Relaxed point defects in GeSiSe3 (P21/c)

Each is one defect in a periodic cell, named by the atoms that it adds and removes. Nearby atoms may have rearranged, and its site needn't be the most stable one. Unless it was free, the lattice is the bulk crystal's, which may come from another functional.

One Se vacancy (Ge12Se35Si12, charge +2), loosely relaxed in r2SCAN+rVV10:
59
Lattice="0 10.9287 0 -9.2157 0 6.8342 3.6637 0 13.1338" pbc="T T T"
Se -0.488 7.962 1.247
Se -0.412 2.544 2.073
Se -2.897 5.183 2.983
Si -2.286 2.998 3.289
Si 0.393 8.063 3.381
Se 0.9 5.864 3.84
Se -5.023 8.937 4.002
Se -1.572 8.924 4.279
Ge -5.689 0.28 4.866
Ge -4.269 5.76 5.231
Se -1.327 3.017 5.385
Se -5.017 3.424 6.156
Se -3.563 0.095 6.45
Si -1.539 9.604 6.463
Si -3.088 2.409 6.673
Si -7.853 8.47 6.844
Se 0.017 0.18 7.035
Se -7.216 10.637 7.179
Se -6.052 7.236 7.432
Se -1.985 7.76 7.683
Ge 0.717 4.201 8.182
Ge -6.988 5.068 8.367
Ge 2.075 10.478 8.401
Se -2.247 2.523 8.801
Ge -5.341 10.119 8.785
Se 1.52 1.929 9.365
Se -5.917 1.682 9.457
Se -4.79 5.154 9.707
Si -1.38 7.888 9.929
Si -4.141 2.955 10.02
Se -0.921 5.677 10.275
Se 0.395 9.137 10.531
Se -6.97 9.203 10.818
Se -3.266 8.427 11.131
Ge -0.467 0.458 11.485
Ge -7.598 0.737 11.493
Ge 1.149 5.978 11.684
Ge -6.027 5.944 11.885
Se -3.183 2.953 12.1
Se 0.463 3.665 12.58
Se 1.768 0.279 12.733
Se -6.842 3.631 12.76
Se -5.624 0.251 13.028
Si 2.307 2.481 13.109
Si -2.378 8.448 13.265
Si -5.003 2.418 13.353
Se -1.822 10.649 13.647
Se -0.545 7.245 13.814
Se -4.211 7.923 14.536
Ge -1.335 4.963 14.691
Ge 0.387 10.368 14.919
Se -4.036 2.507 15.43
Se -0.39 1.689 15.934
Se -6.569 5.265 16.228
Si -3.261 7.823 16.642
Si -5.819 3.158 16.677
Se -2.743 5.62 16.982
Se -5.095 8.424 17.868
Se -4.994 3.013 18.787

One Se vacancy (Ge12Se35Si12, charge -2), loosely relaxed in r2SCAN+rVV10:
59
Lattice="0 10.9287 0 -9.2157 0 6.8342 3.6637 0 13.1338" pbc="T T T"
Se -0.356 7.265 0.89
Se -0.424 2.492 2.112
Se -2.81 5.227 3.039
Si -2.312 3.014 3.306
Se 0.817 5.984 4.044
Se -5.015 9.115 4.017
Si -0.143 8.193 4.067
Ge -5.956 0.357 5.068
Se -1.437 2.83 5.412
Ge -4.352 5.866 5.356
Se -5.146 3.572 6.068
Se -3.869 0.156 6.449
Si -0.084 8.366 6.479
Si -3.335 2.368 6.624
Si -7.926 8.335 6.675
Se 0.097 10.636 7.002
Se -7.53 10.54 7.244
Se -6.054 7.226 7.299
Se 1.687 7.378 7.543
Se -2.059 7.801 7.645
Ge 0.745 5.112 8.109
Ge 2.23 10.467 8.339
Ge -7.686 5.483 8.36
Se -2.389 2.657 8.691
Ge -5.545 10.248 8.8
Se 1.459 1.831 9.244
Se -6.056 1.759 9.425
Se -4.958 5.186 9.653
Si -1.296 7.875 9.81
Si -4.275 3.069 9.939
Se -0.779 5.714 10.298
Se 0.46 9.157 10.487
Se -7.168 9.204 10.877
Se -3.155 8.446 11.044
Ge -0.353 0.501 11.333
Ge -7.718 0.602 11.666
Ge 1.372 6.074 11.691
Ge -6.043 5.99 11.921
Se -3.199 2.953 11.996
Se 0.615 3.752 12.582
Se 1.728 0.268 12.772
Se -6.819 3.719 12.825
Se -5.56 0.298 12.954
Si 2.359 2.444 13.126
Si -2.217 8.478 13.156
Si -5.001 2.48 13.306
Se -1.739 10.673 13.588
Se -0.381 7.326 13.8
Se -4.043 7.897 14.383
Ge -1.187 5.041 14.693
Ge 0.343 10.465 15.045
Se -4.043 2.485 15.401
Se -0.469 1.827 15.865
Se -6.373 5.168 16.387
Si -3.161 7.933 16.516
Si -5.9 2.962 16.651
Se -2.678 5.733 16.915
Se -5.032 8.58 17.628
Se -4.961 2.813 18.747

One Se vacancy (Ge12Se35Si12, charge -1, atomic moments summing to 0.5 μB), loosely relaxed in r2SCAN+rVV10:
59
Lattice="0 10.9287 0 -9.2157 0 6.8342 3.6637 0 13.1338" pbc="T T T"
Se -0.349 7.551 1.227
Se -0.421 2.511 2.098
Se -2.841 5.219 3.039
Si -2.307 3.01 3.301
Se -5.077 9.117 4.029
Se 0.879 5.859 4.057
Si 0.102 8.061 4.051
Ge -5.93 0.43 4.982
Ge -4.352 5.868 5.326
Se -1.413 2.856 5.404
Se -5.134 3.582 6.077
Se -3.835 0.192 6.382
Si -0.16 8.387 6.486
Si -3.301 2.412 6.625
Si -7.925 8.447 6.79
Se 0.089 10.641 6.946
Se -7.444 10.653 7.204
Se -6.076 7.27 7.338
Se 1.619 7.362 7.473
Se -2.105 7.791 7.651
Ge 0.7 5.089 8.094
Ge 2.219 10.448 8.323
Ge -7.654 5.501 8.354
Ge -5.347 10.341 8.605
Se -2.357 2.653 8.697
Se 1.439 1.811 9.231
Se -5.999 1.749 9.406
Se -4.985 5.176 9.615
Si -1.315 7.888 9.83
Si -4.245 3.072 9.936
Se -0.75 5.725 10.311
Se 0.446 9.157 10.477
Se -7.117 9.194 10.775
Se -3.19 8.41 11.062
Ge -0.351 0.506 11.334
Ge -7.682 0.598 11.608
Ge 1.35 6.005 11.732
Ge -5.985 5.909 11.926
Se -3.198 2.983 12.006
Se 0.561 3.7 12.587
Se 1.732 0.252 12.778
Se -6.814 3.66 12.822
Se -5.55 0.252 12.931
Si 2.344 2.436 13.119
Si -2.269 8.47 13.188
Si -4.99 2.431 13.301
Se -1.748 10.665 13.586
Se -0.434 7.305 13.809
Se -4.107 7.936 14.436
Ge -1.239 5.029 14.709
Ge 0.333 10.446 15.025
Se -4.059 2.458 15.404
Se -0.461 1.809 15.867
Se -6.424 5.164 16.365
Si -5.926 2.959 16.63
Si -3.23 7.928 16.574
Se -2.707 5.727 16.931
Se -5.103 8.481 17.758
Se -4.993 2.851 18.731

One Si vacancy (Ge12Se36Si11, charge -4), loosely relaxed in r2SCAN+rVV10:
59
Lattice="0 10.9287 0 -9.2157 0 6.8342 3.6637 0 13.1338" pbc="T T T"
Se -0.464 7.878 1.11
Se -0.375 2.501 2.079
Se -2.771 5.17 3.029
Si -2.237 2.96 3.329
Si 0.194 8.027 3.348
Se 0.927 5.825 3.685
Se -5.086 9.176 4.067
Se -1.646 8.65 4.312
Ge -5.867 0.526 5.005
Ge 1.24 0.486 4.983
Ge -4.136 5.993 5.317
Se -1.292 2.868 5.417
Se -4.932 3.671 6.093
Se -3.782 0.23 6.382
Si -3.16 2.409 6.66
Si -7.821 8.448 6.818
Se 0.041 10.616 6.957
Se 1.089 7.17 7.055
Se -7.273 10.645 7.192
Se -5.99 7.268 7.384
Se -2.456 8.128 7.894
Ge 0.639 4.98 7.995
Ge 2.02 10.195 8.233
Ge -6.812 5.041 8.426
Ge -5.216 10.389 8.706
Se -2.247 2.501 8.755
Se 1.513 1.706 9.292
Se -5.937 1.832 9.425
Se -4.67 5.238 9.682
Si -1.534 7.938 9.82
Si -4.142 3.065 9.94
Se -0.858 5.749 10.24
Se 0.359 9.098 10.494
Se -7.114 9.18 10.676
Ge -0.271 0.476 11.341
Se -3.274 8.353 11.28
Ge 1.247 6.006 11.578
Se -3.188 2.883 12.044
Ge -6.456 6.292 12.253
Se 0.559 3.691 12.584
Se 1.8 0.238 12.785
Se -6.871 3.701 12.78
Se -5.641 0.264 12.924
Si 2.355 2.431 13.114
Si -5.081 2.443 13.272
Si -2.314 8.499 13.316
Se -1.75 10.666 13.653
Se -0.475 7.296 13.893
Se -4.147 7.933 14.564
Ge -1.207 5.008 14.758
Ge 0.395 10.255 15.091
Se -4.088 2.555 15.363
Se -0.352 1.71 15.928
Se -6.474 5.172 16.326
Si -3.214 7.926 16.643
Si -5.944 2.973 16.654
Se -2.596 5.754 17.016
Se -5.065 8.463 17.837
Se -4.974 2.913 18.752

One Si vacancy (Ge12Se36Si11, charge -3, atomic moments summing to 0.6 μB), loosely relaxed in r2SCAN+rVV10:
59
Lattice="0 10.9287 0 -9.2157 0 6.8342 3.6637 0 13.1338" pbc="T T T"
Se -0.426 7.86 1.084
Se -0.365 2.537 2.077
Se -2.793 5.174 3.016
Si -2.231 2.97 3.326
Si 0.234 8.072 3.315
Se 0.911 5.863 3.697
Se -5.065 9.16 4.056
Se -1.542 8.883 4.28
Ge 1.227 0.382 4.948
Ge -5.851 0.527 4.957
Ge -4.165 5.961 5.292
Se -1.308 2.91 5.426
Se -4.969 3.666 6.098
Se -3.782 0.248 6.363
Si -3.176 2.428 6.654
Si -7.786 8.48 6.806
Se -0.016 10.54 6.987
Se 1.035 7.145 7.06
Se -7.278 10.683 7.179
Se -5.943 7.316 7.383
Se -2.178 8.19 7.859
Ge 0.613 4.953 8.037
Ge 2.004 10.188 8.29
Ge -6.816 5.113 8.407
Ge -5.225 10.478 8.681
Se -2.281 2.51 8.758
Se 1.456 1.687 9.28
Se -5.983 1.869 9.426
Se -4.69 5.268 9.702
Si -4.17 3.087 9.941
Si -1.436 7.916 9.893
Se -0.854 5.71 10.296
Se 0.43 9.069 10.572
Se -7.055 9.178 10.666
Se -3.248 8.382 11.237
Ge -0.293 0.438 11.407
Ge 1.265 5.938 11.629
Se -3.232 2.887 12.044
Ge -6.471 6.21 12.288
Se 0.534 3.644 12.59
Se 1.813 0.22 12.808
Se -6.937 3.67 12.783
Se -5.684 0.249 12.939
Si 2.352 2.417 13.12
Si -5.12 2.43 13.265
Si -2.31 8.496 13.302
Se -1.763 10.665 13.658
Se -0.481 7.282 13.885
Se -4.149 7.93 14.54
Ge -1.233 4.998 14.744
Ge 0.412 10.238 15.1
Se -4.118 2.524 15.348
Se -0.335 1.695 15.93
Se -6.504 5.147 16.316
Si -5.977 2.94 16.624
Si -3.204 7.931 16.622
Se -2.615 5.75 17
Se -5.048 8.46 17.831
Se -5.004 2.899 18.717

One Ge vacancy (Ge11Se36Si12, charge -2), loosely relaxed in r2SCAN+rVV10:
59
Lattice="0 10.9287 0 -9.2157 0 6.8342 3.6637 0 13.1338" pbc="T T T"
Se -0.512 7.975 1.262
Se -0.429 2.509 2.074
Se -2.834 5.251 2.997
Si -2.285 3.06 3.302
Si 0.465 7.915 3.346
Se 0.982 5.704 3.674
Se -5.17 9.11 4.099
Se -1.402 8.412 4.579
Ge -5.978 0.422 5.168
Ge -4.389 5.963 5.341
Se -1.385 2.989 5.409
Se -5.07 3.622 6.133
Se -3.76 0.211 6.343
Si -3.239 2.361 6.635
Si -0.486 8.537 6.681
Si -7.885 8.505 6.824
Se 0.081 10.714 6.952
Se 1.332 7.301 7.218
Se -7.337 10.614 7.201
Se -6.099 7.173 7.328
Se -2.341 7.98 7.905
Ge 0.567 4.999 8.043
Ge -6.765 4.832 8.288
Ge 2.175 10.458 8.294
Se -2.287 2.632 8.723
Se 1.404 1.798 9.241
Se -5.887 1.739 9.44
Se -4.682 5.252 9.651
Si -4.18 3.023 9.979
Si -1.408 7.919 9.997
Se -0.83 5.728 10.323
Se 0.404 9.132 10.545
Se -6.881 9.058 10.63
Se -3.259 8.442 11.231
Ge -7.514 0.53 11.299
Ge -0.391 0.483 11.415
Ge 1.282 5.934 11.711
Ge -6.118 5.998 11.845
Se -3.192 3.014 12.075
Se 0.5 3.647 12.559
Se 1.716 0.235 12.805
Se -6.87 3.693 12.798
Se -5.586 0.278 12.924
Si 2.31 2.42 13.112
Si -5.044 2.472 13.285
Si -2.335 8.489 13.333
Se -1.786 10.685 13.678
Se -0.507 7.294 13.863
Se -4.2 7.966 14.541
Ge -1.25 4.982 14.745
Ge 0.305 10.514 15.117
Se -4.129 2.476 15.395
Se -0.451 1.889 15.872
Se -6.547 5.194 16.298
Si -5.989 2.995 16.615
Si -3.297 7.882 16.661
Se -2.723 5.681 16.942
Se -5.182 8.311 17.859
Se -5.053 2.927 18.712

One Ge vacancy (Ge11Se36Si12, charge -1, atomic moments summing to 0.6 μB), loosely relaxed in r2SCAN+rVV10:
59
Lattice="0 10.9287 0 -9.2157 0 6.8342 3.6637 0 13.1338" pbc="T T T"
Se -0.554 7.951 1.231
Se -0.459 2.51 2.09
Se -2.878 5.231 3.003
Si -2.315 3.045 3.324
Si 0.444 7.949 3.312
Se 0.992 5.75 3.682
Se -5.096 9.029 4.102
Se -1.403 8.435 4.565
Ge -5.779 0.213 5.278
Ge -4.387 5.87 5.321
Se -1.388 3.02 5.421
Se -5.095 3.536 6.126
Se -3.638 0.172 6.429
Si -3.214 2.375 6.66
Si -0.488 8.553 6.674
Si -7.9 8.412 6.83
Se 0.062 10.735 6.951
Se 1.347 7.343 7.196
Se -7.23 10.541 7.236
Se -6.117 7.111 7.322
Se -2.339 7.958 7.886
Ge 0.566 5.045 8.043
Ge -6.787 4.788 8.34
Ge 2.157 10.491 8.301
Se -2.277 2.634 8.747
Se 1.38 1.833 9.245
Se -5.905 1.754 9.447
Se -4.676 5.244 9.652
Si -4.176 3.02 9.992
Si -1.423 7.929 9.99
Se -0.838 5.74 10.315
Se -6.934 9.221 10.392
Se 0.395 9.139 10.534
Se -3.276 8.45 11.223
Ge -7.56 0.642 11.327
Ge -0.402 0.488 11.392
Ge 1.26 5.964 11.715
Ge -6.087 5.984 11.847
Se -3.194 2.997 12.085
Se 0.477 3.673 12.573
Se 1.721 0.267 12.785
Se -6.861 3.709 12.781
Se -5.617 0.28 12.923
Si 2.294 2.458 13.118
Si -5.048 2.464 13.293
Si -2.337 8.492 13.319
Se -1.772 10.681 13.673
Se -0.525 7.275 13.864
Se -4.192 7.991 14.556
Ge -1.284 4.965 14.722
Ge 0.362 10.517 15.05
Se -4.147 2.473 15.409
Se -0.469 1.837 15.916
Se -6.549 5.226 16.3
Si -6.006 3.024 16.621
Si -3.286 7.861 16.665
Se -2.754 5.657 16.949
Se -5.147 8.424 17.85
Se -5.066 2.95 18.723

One interstitial Se atom (Ge12Se37Si12, charge -2), loosely relaxed in r2SCAN+rVV10:
61
Lattice="0 10.9287 0 -9.2157 0 6.8342 3.6637 0 13.1338" pbc="T T T"
Se -0.5 7.955 1.286
Se -0.417 2.568 2.016
Se -2.817 5.168 3.073
Si -2.289 2.945 3.281
Si 0.415 7.858 3.402
Se 0.946 5.655 3.667
Se -5.183 9.142 4.051
Se -1.455 8.476 4.592
Ge -5.967 0.497 4.992
Se -1.307 2.345 5.229
Ge -4.236 6.021 5.257
Se -5.02 3.697 6.043
Se -3.903 0.446 6.324
Si -2.903 3.144 6.725
Si -0.532 8.546 6.694
Si -7.854 8.475 6.892
Se -2.236 5.339 6.973
Se 0.236 10.681 6.979
Se 1.123 7.137 7.246
Se -7.349 10.666 7.237
Se -6.004 7.283 7.385
Ge 0.068 4.92 7.963
Se -2.385 8.543 8.047
Ge -6.693 4.941 8.183
Ge 2.325 10.422 8.371
Ge -5.055 10.571 8.402
Se -2.29 2.272 8.804
Se 1.494 1.734 9.271
Se -5.962 1.847 9.451
Se -4.675 5.206 9.695
Si -4.109 3.003 9.978
Si -1.412 7.982 10.033
Se -0.895 5.751 10.278
Se 0.464 9.084 10.597
Se -6.94 9.008 10.733
Se -3.29 8.381 11.281
Ge -0.281 0.47 11.383
Ge -7.658 0.396 11.522
Ge 1.356 5.874 11.57
Ge -6.196 5.857 11.924
Se -3.181 2.945 12.081
Se 0.542 3.624 12.507
Se 1.763 0.205 12.822
Se -6.909 3.561 12.766
Se -5.544 0.22 12.929
Si 2.338 2.401 13.066
Si -5.048 2.427 13.285
Si -2.376 8.495 13.372
Se -1.789 10.688 13.63
Se -0.573 7.273 13.901
Se -4.287 8.097 14.55
Ge -1.313 5.003 14.821
Ge 0.244 10.432 15.098
Se -4.112 2.476 15.378
Se -0.495 1.827 15.841
Se -6.521 5.175 16.327
Si -5.944 3.036 16.636
Si -3.316 7.901 16.628
Se -2.799 5.712 16.862
Se -5.138 8.401 17.931
Se -4.98 2.824 18.718

One interstitial Se atom (Ge12Se37Si12, charge -1, atomic moments summing to 0.7 μB), loosely relaxed in r2SCAN+rVV10:
61
Lattice="0 10.9287 0 -9.2157 0 6.8342 3.6637 0 13.1338" pbc="T T T"
Se -0.494 7.981 1.267
Se -0.417 2.604 1.992
Se -2.846 5.177 3.14
Si -2.274 2.949 3.282
Si 0.423 7.878 3.379
Se 0.961 5.671 3.657
Se -5.117 9.155 4.107
Se -1.45 8.466 4.572
Ge -5.921 0.532 4.966
Se -1.259 2.328 5.207
Ge -4.262 5.892 5.335
Se -5.043 3.638 6.082
Se -3.857 0.468 6.357
Si -2.95 2.937 6.697
Si -0.553 8.553 6.677
Se -2.103 5.191 6.811
Si -7.836 8.495 6.89
Se 0.183 10.688 6.987
Se 1.153 7.185 7.225
Se -7.29 10.687 7.203
Se -6.005 7.281 7.41
Ge 0.235 4.978 8.012
Se -2.419 8.413 7.995
Ge -6.743 4.962 8.225
Ge 2.275 10.409 8.373
Ge -5.037 10.59 8.454
Se -2.278 2.28 8.842
Se 1.443 1.735 9.251
Se 2.609 5.165 9.436
Se -5.968 1.853 9.453
Se -4.658 5.216 9.65
Si -4.114 3.012 9.981
Si -1.444 7.986 10.014
Se -0.909 5.748 10.243
Se 0.427 9.095 10.577
Se -6.941 9.026 10.73
Se -3.3 8.387 11.285
Ge -0.324 0.471 11.404
Ge -7.68 0.4 11.528
Ge 1.289 5.879 11.602
Ge -6.158 5.874 11.885
Se -3.211 2.982 12.094
Se 0.469 3.634 12.526
Se -6.922 3.592 12.739
Se 1.758 0.231 12.809
Se -5.577 0.226 12.953
Si 2.297 2.435 13.062
Si -5.076 2.434 13.285
Si -2.347 8.471 13.368
Se -1.781 10.666 13.653
Se -0.528 7.262 13.897
Se -4.224 8.018 14.585
Ge -1.301 5.001 14.83
Ge 0.283 10.448 15.09
Se -4.135 2.517 15.377
Se -0.478 1.834 15.836
Si -5.989 3.012 16.606
Si -3.268 7.945 16.677
Se -2.757 5.743 16.942
Se -5.124 8.394 17.933
Se -5.05 2.953 18.696

One interstitial Si atom (Ge12Se36Si13, charge +4), loosely relaxed in r2SCAN+rVV10:
61
Lattice="0 10.9287 0 -9.2157 0 6.8342 3.6637 0 13.1338" pbc="T T T"
Se -0.475 8.141 1.194
Se -0.465 2.547 2.078
Se -2.857 5.286 2.832
Si -2.305 3.097 3.292
Si 0.369 7.866 3.319
Se 0.928 5.679 3.66
Se -4.896 8.876 3.819
Ge -5.504 0.417 4.405
Se -1.436 8.486 4.556
Ge -4.139 6.495 4.88
Se -1.388 3.057 5.395
Se -5.233 3.227 6.26
Se -3.8 0.142 6.469
Si -3.1 2.402 6.671
Si -0.5 8.458 6.674
Si -7.869 8.643 6.768
Se 0.032 10.672 7.067
Se 1.332 7.252 7.174
Si -5.63 1.263 7.415
Se -6.05 7.455 7.4
Se -7.506 10.843 7.657
Se -2.352 7.903 7.865
Ge 0.518 4.98 8.113
Ge -6.891 5.094 8.341
Ge 2.19 10.459 8.46
Se -2.186 2.597 8.736
Ge -5.498 9.518 9.049
Se 1.412 1.831 9.25
Se -5.758 1.709 9.642
Se -4.714 5.31 9.622
Si -4.011 3.186 9.985
Si -1.411 7.903 9.969
Se -0.853 5.716 10.321
Se 0.413 9.114 10.495
Se -7.043 9.036 10.948
Se -3.291 8.425 11.167
Ge -0.375 0.499 11.301
Ge 1.27 5.93 11.702
Ge -7.825 0.539 11.803
Ge -6.181 5.9 11.998
Se -3.177 3.011 12.091
Se 0.422 3.642 12.579
Se 1.788 0.281 12.655
Se -6.915 3.578 12.748
Se -5.614 0.247 13.014
Si 2.283 2.487 13.098
Si -5.043 2.447 13.31
Si -2.373 8.519 13.272
Se -1.774 10.696 13.615
Se -0.529 7.298 13.731
Se -4.221 7.987 14.509
Ge -1.342 5.049 14.592
Ge 0.468 10.35 14.759
Se -4.103 2.56 15.401
Se -0.4 1.73 15.851
Se -6.553 5.236 16.289
Si -5.977 3.048 16.616
Si -3.256 7.861 16.57
Se -2.687 5.716 17.03
Se -4.99 8.743 17.791
Se -5.069 3.011 18.736

One interstitial Si atom (Ge12Se36Si13, charge +3, atomic moments summing to 0.6 μB), loosely relaxed in r2SCAN+rVV10:
61
Lattice="0 10.9287 0 -9.2157 0 6.8342 3.6637 0 13.1338" pbc="T T T"
Se -0.527 7.899 1.227
Se -0.423 2.572 2.06
Se -2.865 5.223 2.931
Si -2.26 3.039 3.312
Si 0.372 7.814 3.349
Se 0.985 5.641 3.697
Se -4.982 9.035 3.992
Ge -5.583 0.538 4.423
Se -1.453 8.378 4.588
Ge -4.198 6.174 5.018
Se -1.255 2.924 5.364
Se -4.904 3.736 6.176
Se -3.899 0.346 6.455
Si -3.048 2.527 6.657
Si -0.51 8.444 6.691
Si -7.943 8.541 6.825
Si -5.945 1.536 6.977
Se 0.04 10.659 7.029
Se 1.323 7.252 7.222
Se -6.044 7.449 7.407
Se -7.568 10.686 7.666
Se -2.37 7.961 7.908
Ge 0.536 4.971 8.132
Ge -6.8 5.098 8.361
Ge 2.191 10.405 8.42
Se -2.185 2.589 8.747
Ge -5.556 9.726 8.937
Se 1.451 1.787 9.253
Se -5.915 1.863 9.373
Se -4.667 5.33 9.695
Si -4.072 3.143 9.913
Si -1.411 7.919 10
Se -0.848 5.725 10.335
Se 0.423 9.124 10.512
Se -7.029 8.998 10.924
Se -3.273 8.442 11.216
Ge -0.342 0.505 11.332
Ge -7.827 0.463 11.725
Ge 1.286 5.932 11.701
Se -3.208 2.87 12.011
Ge -6.139 5.886 12.017
Se 0.467 3.648 12.585
Se 1.802 0.263 12.71
Se -6.896 3.565 12.761
Se -5.627 0.195 12.964
Si 2.317 2.472 13.097
Si -5.052 2.386 13.276
Si -2.35 8.527 13.31
Se -1.733 10.704 13.628
Se -0.518 7.302 13.815
Se -4.207 8.033 14.544
Ge -1.334 5.034 14.64
Ge 0.458 10.336 14.846
Se -4.087 2.51 15.365
Se -0.389 1.747 15.828
Se -6.526 5.208 16.304
Si -5.945 3.012 16.599
Si -3.255 7.95 16.619
Se -2.724 5.761 16.971
Se -5.071 8.639 17.838
Se -5.028 3.01 18.73

One interstitial Ge atom (Ge13Se36Si12, charge +2), loosely relaxed in r2SCAN+rVV10:
61
Lattice="0 10.9287 0 -9.2157 0 6.8342 3.6637 0 13.1338" pbc="T T T"
Se -0.543 8.151 1.266
Se -0.382 2.566 2.073
Se -2.84 5.241 3.068
Si -2.249 3.044 3.341
Si 0.4 7.992 3.38
Se 0.899 5.737 3.63
Se -5.079 8.967 4.082
Se -1.441 8.505 4.606
Ge -5.8 0.377 4.854
Ge -4.379 6.118 5.226
Se -1.287 2.906 5.427
Se -4.956 3.549 6.086
Se -3.693 0.157 6.303
Si -3.092 2.331 6.675
Si -0.47 8.458 6.689
Si -7.882 8.575 6.821
Se 1.362 7.223 7.138
Se 0.129 10.643 7.069
Se -7.206 10.726 7.157
Se -6.3 7.075 7.397
Ge -8.348 5.437 7.896
Se -2.324 7.951 7.92
Ge 0.604 4.945 8.089
Ge -6.182 3.947 8.22
Ge 2.288 10.453 8.422
Ge -5.092 10.362 8.491
Se -2.097 2.396 8.746
Se 1.473 1.799 9.263
Se -5.748 1.796 9.512
Se -4.542 5.123 9.614
Si -1.375 7.897 10.017
Si -3.845 2.984 10.061
Se -0.803 5.701 10.316
Se 0.454 9.104 10.541
Se -6.97 9.142 10.737
Se -3.24 8.402 11.235
Ge -0.343 0.443 11.433
Ge -7.825 0.447 11.7
Ge 1.305 5.942 11.716
Ge -6.106 5.951 11.812
Se -3.056 2.893 12.167
Se 0.527 3.654 12.595
Se -6.81 3.675 12.728
Se 1.801 0.231 12.807
Se -5.601 0.257 12.944
Si 2.34 2.431 13.105
Si -5.008 2.437 13.3
Si -2.311 8.458 13.338
Se -1.722 10.647 13.68
Se -0.487 7.246 13.863
Se -4.197 7.978 14.541
Ge -1.238 4.96 14.726
Ge 0.426 10.426 15.017
Se -4.072 2.489 15.393
Se -0.366 1.79 15.917
Se -6.497 5.215 16.312
Si -5.928 3.022 16.606
Si -3.304 7.858 16.646
Se -2.761 5.659 16.965
Se -5.14 8.487 17.866
Se -4.997 2.871 18.71

One interstitial Ge atom (Ge13Se36Si12, charge +1, atomic moments summing to 0.6 μB), relaxed in r2SCAN+rVV10:
61
Lattice="0 10.9287 0 -9.2157 0 6.8342 3.6637 0 13.1338" pbc="T T T"
Se -0.551 8.333 1.299
Se -0.39 2.534 2.082
Se -2.833 5.259 3.055
Si -2.256 3.055 3.326
Si 0.419 7.995 3.36
Se 0.894 5.73 3.509
Se -5.079 9.046 4.087
Se -1.414 8.478 4.622
Ge -5.79 0.444 4.93
Ge -4.334 6.098 5.239
Se -1.288 2.928 5.406
Se -4.94 3.594 6.03
Se -3.666 0.19 6.33
Si -3.098 2.375 6.668
Si -0.443 8.455 6.702
Si -7.894 8.671 6.837
Se 1.384 7.226 7.141
Se 0.142 10.645 7.055
Se -7.174 10.793 7.216
Se -6.302 7.163 7.364
Ge -8.221 5.49 7.739
Se -2.306 7.94 7.922
Ge -6.413 3.644 8.121
Ge 0.618 4.975 8.098
Ge 2.266 10.445 8.446
Ge -5.059 10.154 8.488
Se -2.076 2.507 8.721
Se 1.464 1.809 9.26
Se -4.749 4.931 9.509
Se -5.571 1.433 9.706
Si -1.388 7.893 10.029
Si -3.869 2.884 10.062
Se -0.791 5.709 10.331
Se 0.414 9.125 10.571
Se -6.925 9.094 10.763
Se -3.264 8.36 11.245
Ge -0.396 0.467 11.429
Ge -7.714 0.438 11.69
Ge -6.092 5.833 11.666
Ge 1.322 5.977 11.731
Se -3.072 2.984 12.179
Se 0.541 3.692 12.606
Se -6.839 3.619 12.719
Se 1.743 0.263 12.799
Se -5.566 0.228 13.042
Si 2.336 2.444 13.117
Si -5.004 2.435 13.303
Si -2.327 8.468 13.344
Se -1.76 10.666 13.671
Se -0.49 7.278 13.875
Se -4.196 7.979 14.562
Ge -1.245 4.995 14.741
Ge 0.383 10.465 15.033
Se -4.073 2.525 15.398
Se -0.395 1.829 15.908
Se -6.485 5.224 16.333
Si -5.938 3.023 16.61
Si -3.293 7.918 16.671
Se -2.742 5.715 16.985
Se -5.138 8.56 17.87
Se -5 2.822 18.702

Se in place of one Si atom (Ge12Se37Si11, charge +2), loosely relaxed in r2SCAN+rVV10:
60
Lattice="0 10.9287 0 -9.2157 0 6.8342 3.6637 0 13.1338" pbc="T T T"
Se -0.489 7.746 0.897
Se -0.31 2.552 2.132
Si 0.186 8.199 3.045
Se -2.858 5.152 3.052
Si -2.154 3.021 3.393
Se -1.653 9.542 3.68
Se 0.646 6.035 3.781
Se -5.105 9.023 4.136
Ge -5.934 0.358 4.966
Ge -4.319 5.927 5.288
Se -1.345 2.932 5.524
Se -5.108 3.635 6.145
Se -3.814 0.236 6.39
Se -0.383 8.363 6.574
Si -3.27 2.449 6.688
Si -7.825 8.465 6.693
Se 0.062 10.662 7.053
Se -7.328 10.646 7.192
Se -6.003 7.288 7.346
Se 1.45 7.22 7.524
Se -2.301 7.891 7.93
Ge 0.563 4.852 8.164
Ge -6.892 5.11 8.295
Ge 2.286 10.488 8.299
Ge -5.204 10.466 8.604
Se -2.362 2.581 8.785
Se 1.369 1.738 9.296
Se -6.034 1.836 9.426
Se -4.826 5.29 9.738
Si -4.226 3.088 10.006
Si -1.33 7.838 10.047
Se -0.889 5.634 10.41
Se 0.516 9.019 10.536
Se -7.162 9.233 10.633
Se -3.154 8.529 11.235
Ge -7.755 0.664 11.445
Ge -0.33 0.309 11.472
Ge 1.21 5.865 11.814
Ge -6.344 6.142 11.918
Se -3.251 2.964 12.078
Se 0.517 3.529 12.635
Se -6.964 3.762 12.78
Se 1.897 0.169 12.891
Se -5.688 0.326 12.889
Si 2.399 2.456 13.185
Si -5.128 2.526 13.278
Si -2.243 8.306 13.332
Se -1.494 10.45 13.819
Se -0.488 7.041 13.936
Se -4.146 7.917 14.488
Ge -1.337 4.821 14.839
Ge 0.708 10.613 14.999
Se -4.17 2.44 15.363
Se -0.243 1.659 15.987
Se -6.551 5.155 16.377
Si -5.993 2.951 16.621
Si -3.242 7.876 16.607
Se -2.745 5.666 16.996
Se -5.108 8.482 17.742
Se -5.007 2.821 18.699
